Relaxed surfaces of Y2Fe17 (R-3m)

Miller indices refer to the conventional cell with roughly a = 8.5 Å, c = 12.3 Å. A slab's termination, or an adsorbate's site, needn't be the most stable one. Unless it was free, the lattice is the bulk crystal's, which may come from another functional.

A (10-11) slab with H added as an adsorbate (68 Fe, 1 H and 8 Y atoms, net moment 168.4 μB), relaxed in RPBE with the first 53 atoms held:
77
Lattice="8.5961 0 0 0 9.7027 0 0 0 28.0938" pbc="T T F"
Fe 4.298 5.3 6.452
Fe 2.161 4.654 7.427
Fe 6.435 4.654 7.427
Fe 2.122 9.444 7.437
Fe 6.474 9.444 7.437
Y 4.298 2.345 7.503
Y 0 7.107 7.512
Fe 1.182 2.115 7.753
Fe 7.414 2.115 7.753
Fe 3.076 6.988 7.778
Fe 5.52 6.988 7.778
Fe 0 4.2 8.617
Fe 4.298 9.108 8.583
Fe 0 0.013 8.931
Fe 4.298 4.861 9.004
Fe 2.523 1.064 9.573
Fe 6.074 1.064 9.573
Fe 2.137 3.479 9.594
Fe 6.459 3.479 9.594
Fe 1.746 5.908 9.616
Fe 6.85 5.908 9.616
Fe 2.149 8.328 9.591
Fe 6.447 8.328 9.591
Fe 0 2.054 10.243
Fe 4.298 6.931 10.237
Fe 4.298 2.739 10.58
Fe 0 7.606 10.594
Fe 3.028 4.779 11.481
Fe 5.568 4.779 11.481
Fe 1.266 9.637 11.464
Fe 7.33 9.637 11.464
Fe 2.143 2.313 11.79
Fe 6.453 2.313 11.79
Y 0 4.699 11.784
Fe 2.151 7.177 11.799
Fe 6.446 7.177 11.799
Y 4.298 9.553 11.767
Fe 0 1.559 12.801
Fe 4.298 6.422 12.793
Fe 2.148 0.805 13.794
Fe 6.449 0.805 13.794
Y 4.298 3.283 13.81
Fe 2.155 5.668 13.804
Fe 6.441 5.668 13.804
Y 0 8.131 13.827
Fe 1.27 3.203 14.113
Fe 7.326 3.203 14.113
Fe 3.032 8.047 14.13
Fe 5.564 8.047 14.13
Fe 4.298 0.376 14.999
Fe 0 5.242 15.014
Fe 0 1.051 15.356
Fe 4.298 5.928 15.35
Fe 2.552 2.071 15.973
Fe 6.044 2.074 15.98
Fe 2.169 4.505 16.001
Fe 6.439 4.503 16.002
Fe 1.76 6.916 15.984
Fe 6.832 6.915 16.023
Fe 2.154 9.353 16.017
Fe 6.446 9.357 15.999
Fe 0.007 3.126 16.596
Fe 4.302 7.968 16.652
Fe 4.3 3.783 16.98
Fe 8.593 8.582 16.995
Fe 1.217 0.988 17.812
Fe 7.371 1.001 17.812
Fe 5.461 5.861 17.826
Fe 3.08 5.882 17.867
Y 4.285 0.86 18.082
Y 0.068 5.665 18.118
Fe 6.422 8.239 18.146
Fe 2.149 3.301 18.158
Fe 6.462 3.34 18.169
Fe 2.159 8.184 18.163
Fe 0.001 2.684 19.141
H 2.094 6.67 19.096

A (10-11) slab with H added as an adsorbate (68 Fe, 1 H and 8 Y atoms, net moment 168.7 μB), relaxed in RPBE with the first 53 atoms held:
77
Lattice="8.5961 0 0 0 9.7027 0 0 0 28.0938" pbc="T T F"
Fe 4.298 5.3 6.452
Fe 2.161 4.654 7.427
Fe 6.435 4.654 7.427
Fe 2.122 9.444 7.437
Fe 6.474 9.444 7.437
Y 4.298 2.345 7.503
Y 0 7.107 7.512
Fe 1.182 2.115 7.753
Fe 7.414 2.115 7.753
Fe 3.076 6.988 7.778
Fe 5.52 6.988 7.778
Fe 0 4.2 8.617
Fe 4.298 9.108 8.583
Fe 0 0.013 8.931
Fe 4.298 4.861 9.004
Fe 2.523 1.064 9.573
Fe 6.074 1.064 9.573
Fe 2.137 3.479 9.594
Fe 6.459 3.479 9.594
Fe 1.746 5.908 9.616
Fe 6.85 5.908 9.616
Fe 2.149 8.328 9.591
Fe 6.447 8.328 9.591
Fe 0 2.054 10.243
Fe 4.298 6.931 10.237
Fe 4.298 2.739 10.58
Fe 0 7.606 10.594
Fe 3.028 4.779 11.481
Fe 5.568 4.779 11.481
Fe 1.266 9.637 11.464
Fe 7.33 9.637 11.464
Fe 2.143 2.313 11.79
Fe 6.453 2.313 11.79
Y 0 4.699 11.784
Fe 2.151 7.177 11.799
Fe 6.446 7.177 11.799
Y 4.298 9.553 11.767
Fe 0 1.559 12.801
Fe 4.298 6.422 12.793
Fe 2.148 0.805 13.794
Fe 6.449 0.805 13.794
Y 4.298 3.283 13.81
Fe 2.155 5.668 13.804
Fe 6.441 5.668 13.804
Y 0 8.131 13.827
Fe 1.27 3.203 14.113
Fe 7.326 3.203 14.113
Fe 3.032 8.047 14.13
Fe 5.564 8.047 14.13
Fe 4.298 0.376 14.999
Fe 0 5.242 15.014
Fe 0 1.051 15.356
Fe 4.298 5.928 15.35
Fe 2.542 2.07 15.988
Fe 6.036 2.076 15.975
Fe 2.159 4.503 15.999
Fe 6.434 4.503 16.001
Fe 1.78 6.924 16.031
Fe 6.822 6.916 16.017
Fe 2.137 9.362 15.984
Fe 6.448 9.36 16
Fe 0.001 3.117 16.595
Fe 4.304 7.966 16.651
Fe 4.296 3.779 16.98
Fe 8.59 8.578 16.999
Fe 7.391 1 17.802
Fe 3.112 5.86 17.844
Fe 5.478 5.875 17.838
Fe 1.246 0.973 17.883
Y 4.291 0.849 18.082
Y 0.009 5.646 18.09
Fe 2.178 8.234 18.143
Fe 2.131 3.343 18.164
Fe 6.451 3.326 18.165
Fe 6.425 8.242 18.152
H 2.239 0.079 19.035
Fe 8.585 2.703 19.139

A (10-11) slab with H added as an adsorbate (68 Fe, 1 H and 8 Y atoms, net moment 168.9 μB), relaxed in RPBE with the first 53 atoms held:
77
Lattice="8.5961 0 0 0 9.7027 0 0 0 28.0938" pbc="T T F"
Fe 4.298 5.3 6.452
Fe 2.161 4.654 7.427
Fe 6.435 4.654 7.427
Fe 2.122 9.444 7.437
Fe 6.474 9.444 7.437
Y 4.298 2.345 7.503
Y 0 7.107 7.512
Fe 1.182 2.115 7.753
Fe 7.414 2.115 7.753
Fe 3.076 6.988 7.778
Fe 5.52 6.988 7.778
Fe 0 4.2 8.617
Fe 4.298 9.108 8.583
Fe 0 0.013 8.931
Fe 4.298 4.861 9.004
Fe 2.523 1.064 9.573
Fe 6.074 1.064 9.573
Fe 2.137 3.479 9.594
Fe 6.459 3.479 9.594
Fe 1.746 5.908 9.616
Fe 6.85 5.908 9.616
Fe 2.149 8.328 9.591
Fe 6.447 8.328 9.591
Fe 0 2.054 10.243
Fe 4.298 6.931 10.237
Fe 4.298 2.739 10.58
Fe 0 7.606 10.594
Fe 3.028 4.779 11.481
Fe 5.568 4.779 11.481
Fe 1.266 9.637 11.464
Fe 7.33 9.637 11.464
Fe 2.143 2.313 11.79
Fe 6.453 2.313 11.79
Y 0 4.699 11.784
Fe 2.151 7.177 11.799
Fe 6.446 7.177 11.799
Y 4.298 9.553 11.767
Fe 0 1.559 12.801
Fe 4.298 6.422 12.793
Fe 2.148 0.805 13.794
Fe 6.449 0.805 13.794
Y 4.298 3.283 13.81
Fe 2.155 5.668 13.804
Fe 6.441 5.668 13.804
Y 0 8.131 13.827
Fe 1.27 3.203 14.113
Fe 7.326 3.203 14.113
Fe 3.032 8.047 14.13
Fe 5.564 8.047 14.13
Fe 4.298 0.376 14.999
Fe 0 5.242 15.014
Fe 0 1.051 15.356
Fe 4.298 5.928 15.35
Fe 2.538 2.078 15.995
Fe 6.037 2.072 15.971
Fe 2.159 4.501 16.004
Fe 6.432 4.503 15.998
Fe 1.772 6.916 16.024
Fe 6.827 6.918 16.02
Fe 2.151 9.356 16.004
Fe 6.45 9.356 16.005
Fe 8.576 3.118 16.576
Fe 4.307 7.973 16.664
Fe 4.294 3.775 16.977
Fe 0.002 8.568 17.02
Fe 1.213 0.984 17.827
Fe 7.369 0.999 17.807
Fe 3.148 5.893 17.819
Fe 5.502 5.855 17.843
Y 4.299 0.889 18.085
Y 0.014 5.602 18.11
Fe 2.128 3.333 18.188
Fe 6.445 3.314 18.17
Fe 6.43 8.235 18.162
Fe 2.183 8.26 18.161
Fe 8.586 2.688 19.154
H 1.154 3.991 19.519

A (10-11) slab with OH added as an adsorbate (68 Fe, 1 H, 1 O and 8 Y atoms, net moment 169 μB), relaxed in RPBE with the first 53 atoms held:
78
Lattice="8.5961 0 0 0 9.7027 0 0 0 28.0938" pbc="T T F"
Fe 4.298 5.3 6.452
Fe 2.161 4.654 7.427
Fe 6.435 4.654 7.427
Fe 2.122 9.444 7.437
Fe 6.474 9.444 7.437
Y 4.298 2.345 7.503
Y 0 7.107 7.512
Fe 1.182 2.115 7.753
Fe 7.414 2.115 7.753
Fe 3.076 6.988 7.778
Fe 5.52 6.988 7.778
Fe 0 4.2 8.617
Fe 4.298 9.108 8.583
Fe 0 0.013 8.931
Fe 4.298 4.861 9.004
Fe 2.523 1.064 9.573
Fe 6.074 1.064 9.573
Fe 2.137 3.479 9.594
Fe 6.459 3.479 9.594
Fe 1.746 5.908 9.616
Fe 6.85 5.908 9.616
Fe 2.149 8.328 9.591
Fe 6.447 8.328 9.591
Fe 0 2.054 10.243
Fe 4.298 6.931 10.237
Fe 4.298 2.739 10.58
Fe 0 7.606 10.594
Fe 3.028 4.779 11.481
Fe 5.568 4.779 11.481
Fe 1.266 9.637 11.464
Fe 7.33 9.637 11.464
Fe 2.143 2.313 11.79
Fe 6.453 2.313 11.79
Y 0 4.699 11.784
Fe 2.151 7.177 11.799
Fe 6.446 7.177 11.799
Y 4.298 9.553 11.767
Fe 0 1.559 12.801
Fe 4.298 6.422 12.793
Fe 2.148 0.805 13.794
Fe 6.449 0.805 13.794
Y 4.298 3.283 13.81
Fe 2.155 5.668 13.804
Fe 6.441 5.668 13.804
Y 0 8.131 13.827
Fe 1.27 3.203 14.113
Fe 7.326 3.203 14.113
Fe 3.032 8.047 14.13
Fe 5.564 8.047 14.13
Fe 4.298 0.376 14.999
Fe 0 5.242 15.014
Fe 0 1.051 15.356
Fe 4.298 5.928 15.35
Fe 2.537 2.066 15.999
Fe 6.044 2.077 15.976
Fe 2.157 4.5 15.991
Fe 6.429 4.506 15.999
Fe 1.78 6.922 16.029
Fe 6.823 6.918 16.013
Fe 2.141 9.356 15.999
Fe 6.453 9.362 16.001
Fe 8.588 3.128 16.591
Fe 4.311 7.962 16.641
Fe 4.294 3.771 16.978
Fe 0.007 8.585 16.995
Fe 7.381 1.018 17.806
Fe 3.115 5.842 17.829
Fe 5.485 5.876 17.844
Fe 1.217 1.01 17.894
Y 4.304 0.836 18.133
Y 0.008 5.665 18.084
Fe 6.445 8.244 18.143
Fe 6.435 3.343 18.166
Fe 2.111 3.379 18.158
Fe 2.192 8.176 18.169
Fe 8.553 2.755 19.137
O 2.611 0.036 19.435
H 2.214 0.091 20.317

A (10-11) slab with OH added as an adsorbate (68 Fe, 1 H, 1 O and 8 Y atoms, net moment 168.9 μB), relaxed in RPBE with the first 53 atoms held:
78
Lattice="8.5961 0 0 0 9.7027 0 0 0 28.0938" pbc="T T F"
Fe 4.298 5.3 6.452
Fe 2.161 4.654 7.427
Fe 6.435 4.654 7.427
Fe 2.122 9.444 7.437
Fe 6.474 9.444 7.437
Y 4.298 2.345 7.503
Y 0 7.107 7.512
Fe 1.182 2.115 7.753
Fe 7.414 2.115 7.753
Fe 3.076 6.988 7.778
Fe 5.52 6.988 7.778
Fe 0 4.2 8.617
Fe 4.298 9.108 8.583
Fe 0 0.013 8.931
Fe 4.298 4.861 9.004
Fe 2.523 1.064 9.573
Fe 6.074 1.064 9.573
Fe 2.137 3.479 9.594
Fe 6.459 3.479 9.594
Fe 1.746 5.908 9.616
Fe 6.85 5.908 9.616
Fe 2.149 8.328 9.591
Fe 6.447 8.328 9.591
Fe 0 2.054 10.243
Fe 4.298 6.931 10.237
Fe 4.298 2.739 10.58
Fe 0 7.606 10.594
Fe 3.028 4.779 11.481
Fe 5.568 4.779 11.481
Fe 1.266 9.637 11.464
Fe 7.33 9.637 11.464
Fe 2.143 2.313 11.79
Fe 6.453 2.313 11.79
Y 0 4.699 11.784
Fe 2.151 7.177 11.799
Fe 6.446 7.177 11.799
Y 4.298 9.553 11.767
Fe 0 1.559 12.801
Fe 4.298 6.422 12.793
Fe 2.148 0.805 13.794
Fe 6.449 0.805 13.794
Y 4.298 3.283 13.81
Fe 2.155 5.668 13.804
Fe 6.441 5.668 13.804
Y 0 8.131 13.827
Fe 1.27 3.203 14.113
Fe 7.326 3.203 14.113
Fe 3.032 8.047 14.13
Fe 5.564 8.047 14.13
Fe 4.298 0.376 14.999
Fe 0 5.242 15.014
Fe 0 1.051 15.356
Fe 4.298 5.928 15.35
Fe 2.554 2.074 15.98
Fe 6.047 2.068 15.967
Fe 2.156 4.502 16.002
Fe 6.428 4.505 16.005
Fe 1.762 6.917 16.017
Fe 6.818 6.919 16.001
Fe 2.158 9.356 15.995
Fe 6.437 9.35 16.016
Fe 0.001 3.126 16.6
Fe 4.303 7.965 16.666
Fe 4.291 3.779 16.98
Fe 0.011 8.579 16.968
Fe 1.243 0.996 17.814
Fe 7.394 0.97 17.805
Fe 3.089 5.871 17.824
Fe 5.455 5.865 17.874
Y 4.321 0.863 18.078
Fe 6.455 3.248 18.133
Fe 2.179 8.242 18.141
Fe 2.143 3.348 18.176
Y 8.518 5.677 18.176
Fe 6.471 8.235 18.19
Fe 0.019 2.665 19.132
O 6.77 6.584 19.43
H 6.432 6.54 20.339

A (10-11) slab with OH added as an adsorbate (68 Fe, 1 H, 1 O and 8 Y atoms, net moment 169.1 μB), relaxed in RPBE with the first 53 atoms held:
78
Lattice="8.5961 0 0 0 9.7027 0 0 0 28.0938" pbc="T T F"
Fe 4.298 5.3 6.452
Fe 2.161 4.654 7.427
Fe 6.435 4.654 7.427
Fe 2.122 9.444 7.437
Fe 6.474 9.444 7.437
Y 4.298 2.345 7.503
Y 0 7.107 7.512
Fe 1.182 2.115 7.753
Fe 7.414 2.115 7.753
Fe 3.076 6.988 7.778
Fe 5.52 6.988 7.778
Fe 0 4.2 8.617
Fe 4.298 9.108 8.583
Fe 0 0.013 8.931
Fe 4.298 4.861 9.004
Fe 2.523 1.064 9.573
Fe 6.074 1.064 9.573
Fe 2.137 3.479 9.594
Fe 6.459 3.479 9.594
Fe 1.746 5.908 9.616
Fe 6.85 5.908 9.616
Fe 2.149 8.328 9.591
Fe 6.447 8.328 9.591
Fe 0 2.054 10.243
Fe 4.298 6.931 10.237
Fe 4.298 2.739 10.58
Fe 0 7.606 10.594
Fe 3.028 4.779 11.481
Fe 5.568 4.779 11.481
Fe 1.266 9.637 11.464
Fe 7.33 9.637 11.464
Fe 2.143 2.313 11.79
Fe 6.453 2.313 11.79
Y 0 4.699 11.784
Fe 2.151 7.177 11.799
Fe 6.446 7.177 11.799
Y 4.298 9.553 11.767
Fe 0 1.559 12.801
Fe 4.298 6.422 12.793
Fe 2.148 0.805 13.794
Fe 6.449 0.805 13.794
Y 4.298 3.283 13.81
Fe 2.155 5.668 13.804
Fe 6.441 5.668 13.804
Y 0 8.131 13.827
Fe 1.27 3.203 14.113
Fe 7.326 3.203 14.113
Fe 3.032 8.047 14.13
Fe 5.564 8.047 14.13
Fe 4.298 0.376 14.999
Fe 0 5.242 15.014
Fe 0 1.051 15.356
Fe 4.298 5.928 15.35
Fe 2.557 2.068 15.967
Fe 6.064 2.077 15.997
Fe 2.165 4.501 16
Fe 6.445 4.503 16.01
Fe 1.77 6.918 16.016
Fe 6.829 6.918 16.023
Fe 2.144 9.353 16.002
Fe 6.445 9.357 16.006
Fe 0.021 3.113 16.599
Fe 4.282 7.98 16.654
Fe 4.307 3.775 16.971
Fe -0.001 8.561 17.021
Fe 1.235 0.978 17.812
Fe 7.393 0.969 17.843
Fe 3.069 5.856 17.848
Fe 5.408 5.926 17.78
Y 4.3 0.879 18.081
Fe 2.181 3.294 18.164
Fe 6.437 3.286 18.18
Y 8.583 5.616 18.166
Fe 2.164 8.221 18.166
Fe 6.411 8.261 18.157
Fe 0.073 2.629 19.177
O 7.596 4.286 19.802
H 7.146 4.381 20.657

A (10-11) slab (68 Fe and 8 Y atoms, net moment 168.8 μB), relaxed in RPBE with the first 53 atoms held:
76
Lattice="8.5961 0 0 0 9.7027 0 0 0 28.0938" pbc="T T F"
Fe 4.298 5.3 6.452
Fe 2.161 4.654 7.427
Fe 6.435 4.654 7.427
Fe 2.122 9.444 7.437
Fe 6.474 9.444 7.437
Y 4.298 2.345 7.503
Y 0 7.107 7.512
Fe 1.182 2.115 7.753
Fe 7.414 2.115 7.753
Fe 3.076 6.988 7.778
Fe 5.52 6.988 7.778
Fe 0 4.2 8.617
Fe 4.298 9.108 8.583
Fe 0 0.013 8.931
Fe 4.298 4.861 9.004
Fe 2.523 1.064 9.573
Fe 6.074 1.064 9.573
Fe 2.137 3.479 9.594
Fe 6.459 3.479 9.594
Fe 1.746 5.908 9.616
Fe 6.85 5.908 9.616
Fe 2.149 8.328 9.591
Fe 6.447 8.328 9.591
Fe 0 2.054 10.243
Fe 4.298 6.931 10.237
Fe 4.298 2.739 10.58
Fe 0 7.606 10.594
Fe 3.028 4.779 11.481
Fe 5.568 4.779 11.481
Fe 1.266 9.637 11.464
Fe 7.33 9.637 11.464
Fe 2.143 2.313 11.79
Fe 6.453 2.313 11.79
Y 0 4.699 11.784
Fe 2.151 7.177 11.799
Fe 6.446 7.177 11.799
Y 4.298 9.553 11.767
Fe 0 1.559 12.801
Fe 4.298 6.422 12.793
Fe 2.148 0.805 13.794
Fe 6.449 0.805 13.794
Y 4.298 3.283 13.81
Fe 2.155 5.668 13.804
Fe 6.441 5.668 13.804
Y 0 8.131 13.827
Fe 1.27 3.203 14.113
Fe 7.326 3.203 14.113
Fe 3.032 8.047 14.13
Fe 5.564 8.047 14.13
Fe 4.298 0.376 14.999
Fe 0 5.242 15.014
Fe 0 1.051 15.356
Fe 4.298 5.928 15.35
Fe 2.554 2.075 15.978
Fe 6.043 2.076 15.978
Fe 2.161 4.504 16
Fe 6.435 4.505 16.001
Fe 1.772 6.92 16.019
Fe 6.82 6.918 16.022
Fe 2.15 9.357 16.003
Fe 6.447 9.358 16.002
Fe 0 3.123 16.592
Fe 4.297 7.97 16.664
Fe 4.299 3.783 16.979
Fe 0 8.575 17.012
Fe 1.224 0.998 17.815
Fe 7.378 0.996 17.812
Fe 3.118 5.874 17.838
Fe 5.477 5.867 17.843
Y 4.301 0.875 18.083
Y -0.001 5.637 18.092
Fe 2.143 3.332 18.168
Fe 6.461 3.326 18.166
Fe 2.173 8.241 18.161
Fe 6.424 8.241 18.158
Fe 0.004 2.685 19.144

A (10-11) slab with N added as an adsorbate (68 Fe, 1 N and 8 Y atoms, net moment 167.1 μB), relaxed in RPBE with the first 53 atoms held:
77
Lattice="8.5961 0 0 0 9.7027 0 0 0 28.0938" pbc="T T F"
Fe 4.298 5.3 6.452
Fe 2.161 4.654 7.427
Fe 6.435 4.654 7.427
Fe 2.122 9.444 7.437
Fe 6.474 9.444 7.437
Y 4.298 2.345 7.503
Y 0 7.107 7.512
Fe 1.182 2.115 7.753
Fe 7.414 2.115 7.753
Fe 3.076 6.988 7.778
Fe 5.52 6.988 7.778
Fe 0 4.2 8.617
Fe 4.298 9.108 8.583
Fe 0 0.013 8.931
Fe 4.298 4.861 9.004
Fe 2.523 1.064 9.573
Fe 6.074 1.064 9.573
Fe 2.137 3.479 9.594
Fe 6.459 3.479 9.594
Fe 1.746 5.908 9.616
Fe 6.85 5.908 9.616
Fe 2.149 8.328 9.591
Fe 6.447 8.328 9.591
Fe 0 2.054 10.243
Fe 4.298 6.931 10.237
Fe 4.298 2.739 10.58
Fe 0 7.606 10.594
Fe 3.028 4.779 11.481
Fe 5.568 4.779 11.481
Fe 1.266 9.637 11.464
Fe 7.33 9.637 11.464
Fe 2.143 2.313 11.79
Fe 6.453 2.313 11.79
Y 0 4.699 11.784
Fe 2.151 7.177 11.799
Fe 6.446 7.177 11.799
Y 4.298 9.553 11.767
Fe 0 1.559 12.801
Fe 4.298 6.422 12.793
Fe 2.148 0.805 13.794
Fe 6.449 0.805 13.794
Y 4.298 3.283 13.81
Fe 2.155 5.668 13.804
Fe 6.441 5.668 13.804
Y 0 8.131 13.827
Fe 1.27 3.203 14.113
Fe 7.326 3.203 14.113
Fe 3.032 8.047 14.13
Fe 5.564 8.047 14.13
Fe 4.298 0.376 14.999
Fe 0 5.242 15.014
Fe 0 1.051 15.356
Fe 4.298 5.928 15.35
Fe 2.531 2.066 15.976
Fe 6.053 2.071 15.983
Fe 2.172 4.509 16.003
Fe 6.441 4.503 16.01
Fe 1.782 6.918 15.976
Fe 6.83 6.912 16.026
Fe 2.142 9.353 15.997
Fe 6.438 9.351 15.998
Fe 0.007 3.133 16.613
Fe 4.28 7.962 16.654
Fe 4.307 3.751 16.982
Fe 8.588 8.596 16.978
Fe 1.214 0.971 17.82
Fe 7.357 0.998 17.815
Fe 5.443 5.861 17.824
Fe 3.088 5.829 17.903
Y 4.26 0.836 18.094
Fe 2.164 3.302 18.147
Fe 2.134 8.183 18.133
Fe 6.419 8.227 18.137
Fe 6.45 3.344 18.181
Y 0.067 5.699 18.225
N 2.031 6.663 19.031
Fe 8.589 2.667 19.132

A (11-20) slab (51 Fe and 6 Y atoms, net moment 135.1 μB), relaxed in r2SCAN with the first 19 atoms held:
57
Lattice="6.4325 0 0 1.4762 9.4905 0 0 0 26.8869" pbc="T T F"
Fe 2.404 3.357 11.93
Fe 5.505 6.133 11.93
Fe 0 0 12.454
Fe 2.357 0.903 12.822
Fe 0.369 2.373 12.818
Fe 4.813 3.842 12.813
Fe 3.095 5.649 12.813
Fe 1.107 7.118 12.818
Fe 5.551 8.587 12.822
Fe 0.738 4.745 13.181
Fe 4.767 1.388 13.705
Fe 3.142 8.103 13.705
Fe 3.216 0 14.957
Fe 0.764 0.917 14.957
Y 2.687 3.224 14.957
Fe 5.949 3.271 14.957
Fe 1.96 6.22 14.957
Y 5.222 6.267 14.957
Fe 7.145 8.574 14.957
Fe 4.688 1.28 7.67
Fe 3.221 8.211 7.67
Fe 0.738 4.745 8.195
Fe 2.341 0.895 8.59
Fe 6.661 2.367 8.601
Fe 4.765 3.766 8.563
Fe 3.143 5.724 8.563
Fe 1.248 7.124 8.601
Fe 5.567 8.596 8.59
Fe 0 0 8.954
Fe 2.328 3.391 9.414
Fe 5.581 6.099 9.414
Fe 1.215 1.506 10.673
Y 4.455 1.514 10.673
Fe 6.385 3.835 10.704
Fe 3.954 4.745 10.655
Fe 1.524 5.655 10.704
Y 3.454 7.977 10.673
Fe 6.694 7.985 10.673
Fe 4.773 1.381 16.201
Fe 3.136 8.11 16.201
Fe 0.738 4.745 16.672
Fe 2.368 0.892 17.145
Fe 0.389 2.369 17.066
Fe 4.798 3.832 17.111
Fe 3.111 5.659 17.111
Fe 7.52 7.121 17.066
Fe 5.541 8.598 17.145
Fe 0 0 17.435
Fe 2.434 3.39 18.057
Fe 5.474 6.101 18.057
Fe 6.391 3.861 19.016
Fe 1.518 5.629 19.016
Y 4.55 1.505 19.124
Y 3.358 7.985 19.124
Fe 1.186 1.606 19.181
Fe 6.723 7.885 19.181
Fe 3.954 4.745 19.364

A (11-23) slab (68 Fe and 8 Y atoms, net moment 179.9 μB), relaxed in r2SCAN with the first 27 atoms held:
76
Lattice="6.4325 0 0 -0.7381 13.6876 0 0 0 27.6738" pbc="T T F"
Fe 1.619 3.344 12.246
Y 1.21 10.201 12.297
Fe 4.473 10.185 12.253
Y 3.746 1.118 12.41
Fe 2.478 5.659 12.353
Fe 5.325 12.503 12.353
Fe 0.483 1.134 12.454
Fe 3.337 7.975 12.461
Fe 5.694 3.311 13.221
Fe 4.93 5.977 13.213
Fe 0.928 7.315 13.221
Fe 3.291 12.011 13.585
Fe 0.881 13.008 13.733
Fe 5.325 8.489 13.837
Fe 3.337 3.97 13.941
Fe 0.928 4.966 14.089
Fe 3.291 9.663 14.453
Fe 5.72 11.001 14.46
Fe 4.956 13.667 14.453
Fe 4.473 2.156 15.22
Fe 0.881 9.003 15.213
Y 1.21 2.173 15.264
Fe 5.325 4.475 15.321
Fe 1.74 11.319 15.321
Fe -0.255 6.793 15.421
Y 3.008 6.777 15.377
Fe 2.599 13.634 15.428
Fe 5.006 0.631 7.793
Fe 2.364 1.617 7.862
Fe -0.332 10.921 7.908
Fe 0.029 2.295 8.54
Fe 4.045 12.037 8.576
Fe 0.102 13.358 8.582
Fe 5.215 4.526 9.297
Fe -0.322 6.811 9.347
Fe 1.591 11.347 9.35
Y 1.939 4.599 9.362
Y 3.645 9.088 9.432
Fe 2.53 13.686 9.428
Fe 4.085 2.318 9.486
Fe 0.326 9.198 9.566
Fe 5.673 11.328 10.242
Fe 5.726 0.31 10.288
Fe 1.685 1.678 10.259
Fe 4.092 6.336 10.671
Fe 1.587 7.367 10.777
Fe 6.069 2.844 10.861
Fe 3.335 11.985 10.982
Fe 0.939 13.002 11.146
Fe 4.014 3.996 11.472
Fe 0.031 5.344 11.476
Fe 5.684 8.006 11.456
Fe 4.972 8.964 16.229
Fe 4.186 11.642 16.19
Fe 0.208 12.985 16.195
Fe 3.273 3.986 16.535
Fe 0.874 5.01 16.73
Fe 5.321 0.443 16.808
Fe 2.646 9.617 16.879
Fe 0.124 10.657 16.991
Fe 3.261 1.609 17.397
Fe 5.646 2.961 17.382
Fe 4.944 5.666 17.437
Fe 3.85 7.794 18.116
Y 0.638 7.89 18.121
Fe 0.875 0.963 18.176
Fe 1.675 3.29 18.247
Fe 4.542 10.203 18.305
Y 2.286 12.382 18.309
Fe 2.656 5.595 18.362
Fe 5.445 12.46 18.382
Fe 4.931 1.026 19.124
Fe 4.11 3.551 19.09
Fe -0.023 4.891 19.089
Fe 2.598 1.632 19.801
Fe 0.035 2.615 19.892

A (01-12) slab (51 Fe and 6 Y atoms, net moment 133.8 μB), relaxed in r2SCAN with the first 19 atoms held:
57
Lattice="6.4325 0 0 0 8.5591 0 0 0 28.6846" pbc="T T F"
Fe 5.325 2.14 12.395
Fe 5.325 6.419 12.395
Y 3.008 4.28 13.247
Fe 6.178 4.28 13.293
Fe 3.291 1.252 13.38
Fe 3.291 7.307 13.38
Fe 5.72 0 13.851
Fe 0.881 2.135 13.864
Fe 0.881 6.424 13.864
Fe 1.74 0 14.768
Fe 4.956 2.504 14.768
Fe 4.956 6.055 14.768
Fe 4.192 0 15.685
Fe 2.599 2.135 15.671
Fe 2.599 6.424 15.671
Fe 0.189 1.252 16.156
Fe 3.735 4.28 16.243
Fe 0.189 7.307 16.156
Y 0.472 4.28 16.289
Fe 6.125 2.21 7.665
Fe 6.125 6.349 7.665
Y 3.659 0 8.493
Fe 0.317 0 8.633
Fe 4.076 3.049 8.692
Fe 4.076 5.51 8.692
Fe 0.078 4.28 9.097
Fe 1.592 2.11 9.167
Fe 1.592 6.449 9.167
Fe 5.675 1.774 9.995
Fe 5.675 6.786 9.995
Fe 2.51 4.28 10.054
Fe 3.333 2.14 10.926
Fe 3.333 6.419 10.926
Fe 4.975 4.28 10.956
Fe 0.93 3.03 11.421
Fe 0.93 5.529 11.421
Fe 4.482 0 11.468
Y 1.205 0 11.556
Fe 4.586 2.137 17.147
Fe 4.586 6.422 17.147
Y 2.284 0 18.005
Fe 5.438 0 18.046
Fe 2.542 3.021 18.112
Fe 2.542 5.538 18.112
Fe 0.143 2.135 18.634
Fe 4.921 4.28 18.569
Fe 0.143 6.424 18.634
Fe 0.965 4.28 19.477
Fe 4.223 1.78 19.558
Fe 4.223 6.779 19.558
Fe 1.932 2.134 20.376
Fe 3.409 4.28 20.386
Fe 1.932 6.425 20.376
Y 6.397 0 20.842
Fe 5.753 3.061 20.823
Fe 5.753 5.498 20.823
Fe 3.121 0 20.916
